Relaxed point defects in Li3Ga3SiTe4Se4 (P2)

Each is one defect in a periodic cell, named by the atoms that it adds and removes. Nearby atoms may have rearranged, and its site needn't be the most stable one. Unless it was free, the lattice is the bulk crystal's, which may come from another functional.

Ga in place of one Li atom (Ga13Li11Se16Si4Te16, charge +1, atomic moments summing to 0.6 μB), relaxed in r2SCAN+rVV10:
60
Lattice="0.0727 10.7185 6.2518 -0.0727 10.7185 -6.2518 -11.8939 0 6.2525" pbc="T T T"
Se -1.599 9.531 -4.432
Ga -3.09 10.913 -3.046
Se -4.566 9.548 -1.714
Te -1.529 6.755 -1.573
Te -1.508 12.372 -1.597
Se -4.494 14.666 -1.3
Si -2.989 2.876 0.047
Ga 0 5.367 0
Li -8.947 8.41 0.005
Li -3.003 8.435 0.007
Li 0 10.727 0
Li -5.988 10.752 0.036
Si -2.989 13.583 0.031
Ga -5.994 16.07 0.009
Ga -0.001 16.066 0
Ga 0 21.409 0
Se -7.511 14.668 1.326
Se -1.466 3.956 1.35
Se -1.482 14.681 1.351
Te -4.492 1.647 1.624
Te -10.432 6.742 1.565
Te -4.453 6.733 1.578
Te -10.472 12.374 1.627
Te -4.47 17.463 1.583
Te -4.475 12.382 1.669
Se -7.439 9.527 1.75
Se -1.453 9.548 1.758
Li -8.927 5.008 3.111
Li -2.968 5.007 3.141
Ga -11.901 8.174 3.137
Ga -5.947 8.176 3.127
Ga 0.007 8.174 3.115
Ga -8.918 10.829 3.134
Ga -2.976 10.829 3.119
Li -8.938 15.778 3.136
Li -2.956 15.778 3.117
Ga -5.947 18.93 3.126
Se -10.442 9.548 4.495
Se -4.456 9.527 4.503
Te -7.403 1.646 4.629
Te -7.419 12.382 4.584
Te -1.422 12.375 4.626
Te -7.442 6.733 4.675
Te -1.462 6.741 4.687
Te -7.425 17.463 4.67
Se -10.429 3.956 4.902
Se -10.412 14.681 4.903
Se -4.383 14.668 4.927
Si -8.906 2.876 6.205
Li -8.892 8.435 6.245
Li -2.947 8.41 6.248
Li -5.906 10.752 6.217
Si -8.906 13.582 6.222
Ga -5.901 16.07 6.244
Se -7.402 14.666 7.552
Te -10.365 6.755 7.826
Te -10.387 12.373 7.851
Se -7.329 9.549 7.966
Ga -8.805 10.913 9.299
Se -10.296 9.531 10.685

Ga in place of one Si atom (Ga13Li12Se16Si3Te16, charge -3), relaxed in r2SCAN+rVV10:
60
Lattice="0.0727 10.7185 6.2518 -0.0727 10.7185 -6.2518 -11.8939 0 6.2525" pbc="T T T"
Se -1.516 9.557 -4.483
Ga -3.033 10.897 -3.126
Se -4.543 9.551 -1.77
Te -1.52 6.815 -1.586
Te -1.49 12.359 -1.631
Se -4.496 14.653 -1.289
Si -2.989 2.803 -0.046
Ga -0.01 5.346 -0.049
Ga -6.016 5.352 0.05
Li -8.974 8.415 0.003
Li -3.034 8.424 -0.021
Li -5.995 10.75 0.023
Si -2.996 13.531 0.043
Ga -5.973 16.069 0.05
Se -1.489 3.932 1.285
Se -1.515 14.747 1.306
Se -7.43 14.774 1.386
Te -4.502 1.649 1.643
Te -4.393 6.728 1.596
Te -10.442 6.762 1.581
Te -4.463 17.537 1.585
Se -7.394 9.437 1.73
Se -1.525 9.53 1.716
Te -10.452 12.248 1.662
Te -4.564 12.424 1.728
Li -2.954 4.929 3.124
Li -8.917 4.979 3.067
Ga -5.863 8.202 3.14
Ga -0.039 8.194 3.113
Ga -8.79 10.899 3.114
Ga -2.943 10.925 3.126
Li -2.958 15.79 3.129
Ga -6.023 18.983 3.09
Ga -11.861 8.264 3.158
Li -8.956 15.692 3.184
Te -7.11 12.416 4.316
Se -4.38 9.545 4.536
Se -10.353 9.579 4.543
Te -1.325 12.433 4.51
Te -7.421 1.53 4.579
Te -7.369 6.716 4.646
Te -1.51 6.721 4.659
Te -7.439 17.482 4.671
Se -10.44 4.06 4.864
Se -4.399 14.745 4.949
Se -10.39 14.622 4.986
Ga -8.899 2.837 6.249
Li -5.965 10.792 6.185
Ga -11.854 16.06 6.202
Li -8.903 8.317 6.251
Li -2.874 8.424 6.27
Li -11.84 10.782 6.322
Si -8.9 13.255 6.259
Se -7.409 14.631 7.517
Te -10.432 6.711 7.858
Se -7.456 9.582 7.957
Te -10.715 12.407 8.196
Ga -9.022 10.899 9.389
Se -10.408 9.431 10.778
Li -11.81 10.751 12.475

Si in place of one Se atom (Ga12Li12Se15Si5Te16, charge -2), loosely relaxed in r2SCAN+rVV10:
60
Lattice="0.0727 10.7185 6.2518 -0.0727 10.7185 -6.2518 -11.8939 0 6.2525" pbc="T T T"
Se -1.532 9.539 -4.458
Ga -3.013 10.89 -3.086
Se -4.502 9.531 -1.721
Te -1.509 6.748 -1.557
Te -1.525 12.426 -1.612
Se -4.534 14.679 -1.327
Si -2.972 2.855 0.016
Li -9.035 8.354 0.047
Li -2.957 8.437 0.029
Li -5.995 10.682 0.018
Si -3.031 13.601 0.041
Li -0.021 21.384 -0.018
Ga -5.999 5.33 0.067
Se -1.592 14.772 1.306
Se -1.466 3.947 1.353
Se -7.506 14.712 1.361
Te -4.468 1.611 1.61
Te -4.431 6.749 1.594
Te -10.432 12.265 1.562
Te -4.541 12.358 1.635
Te -4.491 17.489 1.586
Se -7.448 9.486 1.744
Se -1.454 9.621 1.745
Li -8.919 5.017 3.039
Ga -11.881 8.171 3.113
Ga -5.935 8.196 3.13
Ga -0.029 8.212 3.145
Ga -8.88 10.879 3.146
Ga -2.977 10.906 3.123
Li -2.969 15.794 3.141
Li -8.959 15.876 3.115
Li -2.915 5.076 3.185
Ga -5.963 18.937 3.167
Se -4.44 9.538 4.5
Se -10.436 9.572 4.485
Te -1.418 12.372 4.626
Si -10.493 14.455 4.576
Te -7.394 1.625 4.658
Te -7.452 6.764 4.681
Te -1.455 6.781 4.726
Te -7.342 12.282 4.65
Te -7.416 17.467 4.715
Se -10.369 3.964 4.936
Se -4.381 14.708 4.958
Si -8.975 13.701 6.033
Ga -11.732 15.824 6.02
Li -8.89 8.525 6.25
Li -11.835 10.837 6.247
Si -8.884 2.842 6.268
Ga -11.87 5.354 6.266
Ga -5.937 5.357 6.259
Li -2.907 8.444 6.275
Li -5.921 10.673 6.278
Se -7.359 14.607 7.559
Te -10.395 6.84 7.795
Te -10.323 12.408 7.832
Te -10.441 17.378 7.797
Se -7.371 9.571 8.074
Ga -8.935 10.925 9.403
Se -10.371 9.504 10.765

Si in place of one Se atom (Ga12Li12Se15Si5Te16, charge -1, atomic moments summing to 0.4 μB), loosely relaxed in r2SCAN+rVV10:
60
Lattice="0.0727 10.7185 6.2518 -0.0727 10.7185 -6.2518 -11.8939 0 6.2525" pbc="T T T"
Se -1.522 9.558 -4.471
Ga -2.974 10.907 -3.091
Se -4.496 9.561 -1.735
Te -1.532 6.755 -1.576
Te -1.459 12.414 -1.583
Se -4.48 14.671 -1.329
Si -2.981 2.86 0.015
Ga -0.002 5.362 -0.01
Li -9.01 8.372 0.025
Li -2.991 8.424 0.025
Li -5.995 10.703 0
Si -2.99 13.593 0.042
Se -1.473 3.96 1.34
Se -7.457 14.658 1.314
Se -1.559 14.739 1.356
Te -4.471 6.728 1.569
Te -10.448 12.315 1.595
Te -4.505 12.343 1.612
Te -4.476 17.488 1.578
Te -4.449 1.639 1.65
Se -7.445 9.506 1.74
Se -1.477 9.568 1.764
Li -8.923 15.872 2.924
Li -8.939 5.029 3.068
Ga -11.904 8.189 3.121
Ga -5.944 8.193 3.121
Ga -8.897 10.874 3.129
Ga -2.973 10.889 3.13
Li -2.997 15.791 3.145
Li -2.921 5.081 3.157
Ga -0.022 8.194 3.155
Ga -5.948 18.928 3.167
Se -4.462 9.546 4.492
Se -10.44 9.569 4.482
Te -7.415 1.616 4.625
Te -1.43 12.353 4.645
Te -7.441 6.741 4.672
Te -1.491 6.795 4.734
Te -7.374 12.261 4.681
Si -10.34 14.744 4.72
Te -7.447 17.431 4.677
Se -10.382 3.969 4.929
Se -4.41 14.671 4.94
Ga -11.837 15.923 6.131
Si -8.895 2.836 6.245
Ga -5.903 5.351 6.24
Li -8.874 8.503 6.217
Si -8.957 13.603 6.164
Li -11.89 21.405 6.241
Li -2.932 8.48 6.277
Li -11.875 10.726 6.277
Li -5.885 10.688 6.301
Ga -5.949 16.027 6.283
Se -7.387 14.601 7.582
Te -10.412 6.849 7.76
Te -10.425 17.425 7.813
Te -10.395 12.366 7.868
Se -7.365 9.542 8.047
Ga -8.911 10.877 9.375
Se -10.366 9.507 10.753

Si in place of one Te atom (Ga12Li12Se16Si5Te15, charge -2), relaxed in r2SCAN+rVV10:
60
Lattice="0.0727 10.7185 6.2518 -0.0727 10.7185 -6.2518 -11.8939 0 6.2525" pbc="T T T"
Se -1.532 9.521 -4.515
Ga -3.012 10.858 -3.147
Se -4.519 9.529 -1.764
Te -1.462 12.342 -1.653
Te -1.525 6.746 -1.577
Se -4.429 14.686 -1.35
Li -6.03 10.734 -0.051
Si -3.001 2.844 -0.007
Li -2.984 8.421 0.005
Li -8.926 8.451 0.027
Si -2.956 13.55 -0.03
Ga -5.993 16.018 0.005
Li -11.811 10.887 0.191
Si -9.158 13.404 0.19
Se -1.533 3.978 1.312
Se -7.443 14.617 1.285
Se -1.483 14.66 1.327
Te -4.504 6.756 1.545
Te -4.493 1.62 1.616
Te -10.427 6.758 1.611
Te -4.454 12.329 1.58
Te -4.451 17.462 1.556
Si -10.599 12.573 1.702
Se -1.432 9.526 1.771
Se -7.453 9.637 1.751
Ga -9.159 11.161 2.893
Li -9.027 15.531 2.979
Li -2.949 5.09 3.102
Ga -6.003 8.261 3.074
Ga -2.93 10.878 3.125
Li -2.955 15.755 3.121
Ga -5.951 18.887 3.128
Li -8.935 5.03 3.186
Ga -11.914 8.242 3.163
Se -4.429 9.524 4.467
Se -10.411 9.582 4.453
Te -7.438 1.693 4.642
Te -7.476 17.397 4.619
Te -1.391 6.729 4.681
Te -7.403 6.76 4.674
Te -7.439 12.254 4.689
Te -1.411 12.326 4.667
Se -4.431 14.65 4.905
Se -10.375 3.967 4.952
Se -10.392 14.631 4.959
Ga -11.873 5.322 6.226
Li -2.894 8.412 6.228
Li -8.919 8.46 6.199
Li -11.853 10.681 6.222
Ga -5.943 16.049 6.227
Li -5.903 10.67 6.259
Si -8.87 13.522 6.268
Ga -11.838 16.054 6.285
Se -7.414 14.685 7.602
Te -10.362 6.748 7.812
Te -10.377 12.313 7.885
Se -7.372 9.509 8.021
Ga -11.793 8.214 9.403
Ga -8.814 10.888 9.424
Se -10.358 9.582 10.79

Si in place of one Li atom (Ga12Li11Se16Si5Te16, charge +3), relaxed in r2SCAN+rVV10:
60
Lattice="0.0727 10.7185 6.2518 -0.0727 10.7185 -6.2518 -11.8939 0 6.2525" pbc="T T T"
Se -1.346 9.605 -4.718
Ga -3.031 11.043 -3.13
Se -4.417 9.567 -1.844
Te -1.509 6.822 -1.645
Te -1.464 12.408 -1.603
Te -1.619 17.357 -1.518
Se -4.541 14.606 -1.256
Si -0.004 0.131 -0.001
Ga 0.001 5.46 0
Li -8.92 8.396 0.044
Li -2.995 8.435 -0.008
Li -5.876 10.727 0.021
Li 0.001 10.71 0
Ga -0.001 16.004 0
Ga -6.027 16.059 0.021
Si -2.971 2.937 0.068
Si -2.99 13.567 0.055
Se -1.441 4.007 1.347
Se -7.561 14.664 1.374
Se -1.479 14.65 1.38
Te -4.493 1.667 1.576
Te -4.423 6.708 1.579
Te -10.51 12.294 1.563
Te -4.513 17.496 1.563
Se -7.388 9.497 1.719
Te -4.454 12.393 1.736
Se -1.468 9.543 1.779
Li -8.868 4.931 3.097
Ga -11.74 8.099 3.083
Ga -5.948 8.114 3.126
Ga -8.857 10.735 3.129
Ga -3.036 10.733 3.127
Li -2.965 15.839 3.074
Ga -5.947 18.969 3.126
Li -3.029 4.929 3.154
Ga -0.155 8.102 3.171
Li -8.93 15.841 3.179
Se -10.427 9.542 4.473
Se -4.508 9.496 4.534
Te -7.436 12.394 4.517
Te -7.405 1.666 4.68
Te -7.471 6.707 4.674
Te -1.38 12.299 4.685
Te -7.382 17.497 4.69
Se -10.456 4.006 4.902
Se -10.414 14.65 4.875
Se -4.331 14.664 4.883
Si -8.923 2.944 6.185
Li -2.976 8.395 6.208
Li -6.018 10.727 6.234
Si -8.906 13.561 6.199
Ga -5.867 16.06 6.232
Li -8.899 8.436 6.259
Se -7.356 14.607 7.506
Te -10.278 17.358 7.769
Te -10.385 6.826 7.898
Te -10.435 12.41 7.86
Se -7.477 9.566 8.096
Ga -8.863 11.043 9.381
Se -10.548 9.609 10.972

Si in place of one Li atom (Ga12Li11Se16Si5Te16, charge +2, atomic moments summing to 0.6 μB), relaxed in r2SCAN+rVV10:
60
Lattice="0.0727 10.7185 6.2518 -0.0727 10.7185 -6.2518 -11.8939 0 6.2525" pbc="T T T"
Se -1.557 9.613 -4.471
Ga -3.103 10.976 -3.01
Se -4.552 9.561 -1.717
Te -1.541 6.801 -1.584
Te -1.497 12.397 -1.569
Se -4.5 14.64 -1.233
Ga -0.001 5.426 0
Li -8.916 8.408 -0.024
Li -3.021 8.443 0.026
Li 0 10.724 0
Ga -6.041 16.045 0.028
Ga 0 16.071 0
Si -0.001 21.317 0
Si -2.939 2.883 0.131
Li -5.955 10.808 0.063
Si -2.966 13.59 0.09
Se -7.591 14.613 1.318
Se -1.417 3.997 1.391
Se -1.452 14.697 1.392
Te -10.41 6.753 1.534
Te -10.55 12.243 1.496
Te -4.43 6.698 1.59
Te -4.503 17.445 1.59
Te -4.5 1.68 1.654
Se -7.408 9.499 1.725
Se -1.449 9.546 1.77
Te -4.43 12.407 1.765
Li -8.916 4.98 3.064
Ga -5.947 8.13 3.127
Ga -11.874 8.165 3.117
Ga -0.021 8.164 3.136
Ga -8.915 10.759 3.098
Li -8.94 15.805 3.134
Li -2.954 15.804 3.119
Ga -5.948 18.944 3.126
Li -2.979 4.98 3.189
Ga -2.979 10.759 3.155
Se -10.445 9.547 4.483
Se -4.486 9.499 4.528
Te -7.465 12.407 4.488
Te -7.394 1.679 4.597
Te -7.465 6.698 4.663
Te -1.485 6.752 4.718
Te -7.391 17.445 4.663
Te -1.346 12.243 4.758
Se -10.477 3.997 4.863
Se -4.304 14.612 4.935
Se -10.443 14.697 4.86
Si -8.955 2.882 6.122
Li -8.874 8.444 6.226
Li -5.94 10.808 6.19
Si -8.929 13.591 6.163
Ga -5.854 16.045 6.225
Li -2.979 8.408 6.277
Se -7.394 14.64 7.487
Te -10.354 6.801 7.836
Te -10.397 12.397 7.822
Se -7.343 9.561 7.97
Ga -8.791 10.975 9.263
Se -10.337 9.613 10.724

Si in place of one Ga atom (Ga23Li24Se32Si9Te32, charge +1), relaxed in r2SCAN+rVV10:
120
Lattice="11.9667 -10.7185 -0.0007 -11.9667 -10.7185 0.0007 -0.1455 -10.7185 -12.5037" pbc="T T T"
Si -3.127 -29.307 -12.492
Si 2.899 -29.311 -12.477
Ga -0.142 -26.807 -12.478
Li -6.111 -21.436 -12.501
Li -0.15 -21.433 -12.5
Si -3.141 -18.588 -12.5
Ga -6.118 -16.081 -12.496
Ga 5.82 -16.084 -12.499
Se -1.639 -17.483 -11.174
Se 4.345 -17.491 -11.173
Se -1.622 -28.217 -11.148
Se -7.609 -17.474 -11.136
Te 1.395 -14.717 -10.958
Te -4.639 -25.358 -10.939
Te 1.382 -25.386 -10.938
Te -4.632 -19.804 -10.876
Te 1.354 -19.799 -10.886
Te 7.335 -19.799 -10.885
Te -4.599 -14.688 -10.922
Se 4.382 -22.601 -10.751
Te -10.568 -19.865 -10.832
Se -1.61 -11.87 -10.773
Se -7.656 -22.576 -10.658
Se -1.607 -22.616 -10.747
Ga -0.127 -13.257 -9.469
Ga -0.106 -23.945 -9.37
Ga 5.874 -23.943 -9.383
Si -9.086 -21.305 -9.377
Ga -3.089 -21.276 -9.381
Ga 2.882 -21.277 -9.376
Ga 8.855 -21.275 -9.372
Li -3.083 -16.387 -9.364
Li 2.881 -16.433 -9.378
Li 8.846 -16.389 -9.39
Li -9.084 -16.34 -9.376
Ga -6.076 -23.974 -9.284
Se 1.45 -11.855 -8.096
Se -4.594 -22.587 -7.98
Se 1.382 -22.601 -8.002
Se -4.595 -11.895 -8.005
Te -7.603 -19.866 -7.923
Te -1.568 -19.798 -7.872
Te 4.41 -19.797 -7.869
Te -1.572 -9.084 -7.875
Te -1.605 -25.408 -7.833
Te -7.582 -14.667 -7.816
Te 4.369 -14.718 -7.798
Te -1.565 -14.64 -7.813
Se -10.562 -17.475 -7.617
Se -4.58 -17.5 -7.606
Se 1.42 -17.49 -7.58
Se 7.401 -17.484 -7.58
Li 5.911 -21.433 -6.254
Si -9.104 -18.595 -6.277
Si -3.072 -18.588 -6.263
Si 8.902 -18.588 -6.252
Ga -6.061 -16.092 -6.275
Ga -0.055 -16.083 -6.254
Ga 11.88 -16.082 -6.259
Li -3.06 -23.727 -6.244
Li 2.911 -23.7 -6.244
Li -0.074 -21.43 -6.244
Si 2.918 -18.592 -6.245
Ga 5.912 -16.109 -6.227
Li -3.081 -12.993 -6.236
Li 2.955 -12.986 -6.234
Li -0.098 -10.716 -6.247
Li 5.93 -10.724 -6.216
Se -7.556 -17.539 -4.978
Se -1.582 -17.459 -4.943
Se 4.41 -17.492 -4.903
Se -1.561 -6.771 -4.925
Te -10.517 -14.698 -4.69
Te -4.548 -14.707 -4.681
Te 1.468 -14.679 -4.682
Te 7.437 -14.696 -4.677
Te -4.553 -19.786 -4.619
Te 1.417 -19.788 -4.618
Te -4.557 -9.08 -4.632
Te 1.414 -9.101 -4.643
Se -1.535 -22.616 -4.499
Se -7.515 -11.882 -4.491
Se -1.535 -11.898 -4.489
Se 4.461 -11.892 -4.486
Ga -0.044 -23.967 -3.137
Ga -3.027 -21.285 -3.124
Ga 2.945 -21.279 -3.128
Li -3.029 -16.399 -3.126
Li 2.938 -16.419 -3.102
Ga -6.023 -13.232 -3.126
Ga -0.03 -13.232 -3.122
Ga 5.954 -13.244 -3.117
Ga -3.029 -10.555 -3.123
Ga 2.965 -10.558 -3.123
Li -3.031 -5.698 -3.126
Li 2.971 -5.702 -3.149
Se -10.52 -11.894 -1.765
Se -4.523 -11.896 -1.756
Se 1.459 -11.88 -1.757
Se 7.444 -11.895 -1.752
Te -1.499 -19.784 -1.634
Te -7.521 -14.682 -1.571
Te -1.509 -14.705 -1.57
Te 4.461 -14.696 -1.564
Te -7.473 -9.103 -1.606
Te -1.501 -9.078 -1.618
Te 4.494 -9.064 -1.635
Te -1.53 -3.979 -1.578
Se -4.474 -17.46 -1.306
Se 1.497 -17.537 -1.272
Se -4.498 -6.77 -1.324
Se 1.499 -6.773 -1.346
Li -0.02 -21.445 -0.034
Li -9.013 -12.991 -0.022
Li -2.977 -12.994 -0.012
Li 3 -12.981 -0.007
Li 8.969 -13.009 -0.008
Li 5.981 -10.71 -0.007
Si 2.99 -7.873 -0.005
Ga -0.006 -5.39 -0.025

Ga in place of one Si atom (Ga25Li24Se32Si7Te32, charge -1), relaxed in r2SCAN+rVV10:
120
Lattice="11.9667 -10.7185 -0.0007 -11.9667 -10.7185 0.0007 -0.1455 -10.7185 -12.5037" pbc="T T T"
Ga 2.847 -29.309 -12.502
Li -3.154 -23.7 -12.489
Li 5.836 -21.444 -12.498
Si -3.138 -18.586 -12.497
Si 2.845 -18.588 -12.501
Ga -0.15 -16.083 -12.493
Li -0.121 -10.718 -12.469
Ga -6.136 -16.091 -12.42
Se -1.654 -28.164 -11.203
Se -1.631 -17.49 -11.162
Se 4.342 -17.475 -11.176
Se -7.536 -17.455 -11.08
Te 1.362 -25.427 -10.956
Te -4.617 -25.405 -10.928
Te -4.63 -19.817 -10.886
Te 1.358 -19.811 -10.883
Te 7.34 -19.806 -10.887
Te 1.377 -14.679 -10.932
Te -4.566 -14.643 -10.932
Te -10.682 -19.823 -10.816
Se -7.599 -22.593 -10.732
Se -1.6 -22.614 -10.75
Se 4.383 -22.622 -10.744
Se -1.61 -11.913 -10.734
Ga -0.099 -23.967 -9.395
Ga -6.11 -23.939 -9.382
Ga 5.902 -23.943 -9.37
Ga -9.153 -21.279 -9.374
Ga -3.097 -21.284 -9.38
Ga 2.892 -21.29 -9.374
Ga 8.876 -21.277 -9.378
Li -9.055 -16.39 -9.402
Li -3.114 -16.4 -9.386
Li 2.878 -16.393 -9.378
Li 8.865 -16.402 -9.382
Ga -0.115 -13.243 -9.357
Se -4.593 -22.618 -8.008
Se 1.385 -22.617 -8.012
Se -4.591 -11.868 -7.987
Se 1.379 -11.937 -7.968
Te -7.577 -19.834 -7.862
Te -1.571 -19.806 -7.865
Te 4.414 -19.792 -7.882
Te -1.562 -9.059 -7.889
Te -1.589 -25.411 -7.825
Te -7.561 -14.678 -7.824
Te -1.607 -14.709 -7.821
Te 4.384 -14.689 -7.823
Se -10.525 -17.471 -7.582
Se -4.564 -17.493 -7.586
Se 1.42 -17.481 -7.585
Se 7.405 -17.485 -7.58
Li -3.064 -23.724 -6.251
Li 2.915 -23.729 -6.266
Si 2.914 -18.594 -6.253
Si 8.901 -18.6 -6.251
Ga -6.056 -16.093 -6.256
Ga 5.902 -16.095 -6.252
Li -3.065 -13.005 -6.252
Li -0.073 -10.7 -6.262
Li 5.909 -10.725 -6.252
Ga -0.068 -5.377 -6.253
Li -0.071 -21.446 -6.25
Li 5.909 -21.419 -6.241
Si -9.044 -18.594 -6.247
Si -3.065 -18.589 -6.248
Ga -0.077 -16.094 -6.249
Li 2.923 -13.011 -6.236
Se -7.549 -17.481 -4.917
Se -1.565 -17.494 -4.912
Se 4.397 -17.471 -4.919
Se -1.567 -6.768 -4.923
Te -10.513 -14.691 -4.683
Te -4.521 -14.711 -4.683
Te 1.428 -14.68 -4.681
Te 7.425 -14.691 -4.681
Te -4.557 -19.807 -4.631
Te 1.451 -19.839 -4.639
Te -4.566 -9.061 -4.612
Te 1.422 -9.077 -4.62
Se -1.536 -22.619 -4.493
Se -7.506 -11.939 -4.531
Se -1.539 -11.868 -4.516
Se 4.452 -11.898 -4.49
Ga -0.019 -23.943 -3.121
Ga -3.029 -21.282 -3.118
Ga 3.027 -21.281 -3.123
Li -3.015 -16.399 -3.114
Li 2.924 -16.387 -3.104
Ga -6.008 -13.243 -3.143
Ga -0.065 -13.226 -3.135
Ga 5.939 -13.245 -3.11
Ga -3.035 -10.558 -3.123
Ga 2.947 -10.571 -3.126
Li -3.031 -5.685 -3.124
Li 2.959 -5.673 -3.125
Se -10.498 -11.875 -1.768
Se -4.517 -11.909 -1.765
Se 1.453 -11.904 -1.759
Se 7.439 -11.894 -1.751
Te -7.41 -9.105 -1.683
Te -1.497 -19.815 -1.612
Te -7.505 -14.677 -1.572
Te 4.477 -14.708 -1.552
Te -1.563 -14.642 -1.568
Te -1.5 -9.086 -1.614
Te 4.478 -9.091 -1.617
Te -1.515 -3.97 -1.577
Se 1.411 -17.455 -1.424
Se -4.497 -17.49 -1.339
Se 1.497 -6.755 -1.324
Se -4.474 -6.728 -1.298
Ga 0.008 -16.093 -0.085
Si -2.99 -18.585 -0.003
Ga -5.982 -16.084 -0.01
Li -8.975 -12.967 0.001
Li 2.992 -13.021 -0.001
Li 8.991 -12.983 -0.013
Li -6.009 -10.718 -0.029
Li 0.001 -10.726 -0.004
